Relaxed point defects in Ag2MgSnSeS3 (Cm)

Each is one defect in a periodic cell, named by the atoms that it adds and removes. Nearby atoms may have rearranged, and its site needn't be the most stable one. Unless it was free, the lattice is the bulk crystal's, which may come from another functional.

One Se vacancy (Ag16Mg8S24Se7Sn8), relaxed in r2SCAN+rVV10:
63
Lattice="-8.1084 -7.9886 0.0186 8.1084 -7.9886 -0.0186 0.0147 23.9659 12.0126" pbc="T T T"
Ag -0.017 -9.872 0.005
Ag -0.017 -6.117 0.005
Ag -0.209 -14.164 0.051
Ag 4.173 -10.094 0.077
Ag 4.173 -5.894 0.077
Ag -0.209 -1.824 0.051
S 2.018 -10.076 1.516
S -2.045 -9.967 1.545
S -2.045 -6.021 1.545
S -6.135 -5.946 1.482
S 2.018 -5.912 1.516
S 1.974 -2.054 1.463
S 6.08 -6.15 1.729
S -2.029 -1.849 1.748
Mg 2.523 -0.005 2.599
Mg 2.172 -7.994 2.854
Mg -1.961 -3.971 2.939
Mg 6.147 -4.029 2.92
Sn -1.963 -7.994 2.967
Sn -6.082 -4.031 2.99
Sn 2.026 -3.969 2.971
Sn -1.76 -0.005 3.438
S 4.152 -0.005 4.348
S 0.047 -3.764 4.387
S -4.035 -0.005 4.378
S 0.047 3.754 4.387
Se 0.083 7.983 4.446
Se -4.057 4 4.492
Se 4.052 3.978 4.474
Ag -0.206 -1.409 5.486
Ag -0.206 1.398 5.486
Ag -0.037 5.753 5.924
Ag -0.037 10.214 5.924
Ag -4.102 1.813 6.092
Ag 3.903 1.881 6.117
Ag -4.205 6.097 6.135
Ag 4.007 6.164 6.073
S 1.733 1.89 7.356
S 6.125 5.971 7.434
S -6.376 6.088 7.375
S -1.983 2.007 7.453
S -2.059 5.944 7.466
S 1.953 6.02 7.522
S 1.953 9.946 7.522
S -2.059 10.022 7.466
Mg 2.009 3.924 8.814
Mg 2.009 12.042 8.814
Sn -2.041 3.971 8.89
Sn -6.217 7.983 8.893
Mg -2.058 7.983 8.866
Mg 6.053 7.983 8.86
Sn -2.041 11.996 8.89
Sn 1.943 7.983 8.955
S 4.054 12.07 10.237
S -0.064 7.983 10.31
S -4.055 11.885 10.255
S -0.054 15.972 10.324
Se -0.028 11.944 10.434
Se 3.944 15.972 10.379
Se -0.028 20 10.434
Se -4.111 15.972 10.474
Ag -4.05 13.736 11.979
Ag -4.05 18.208 11.979
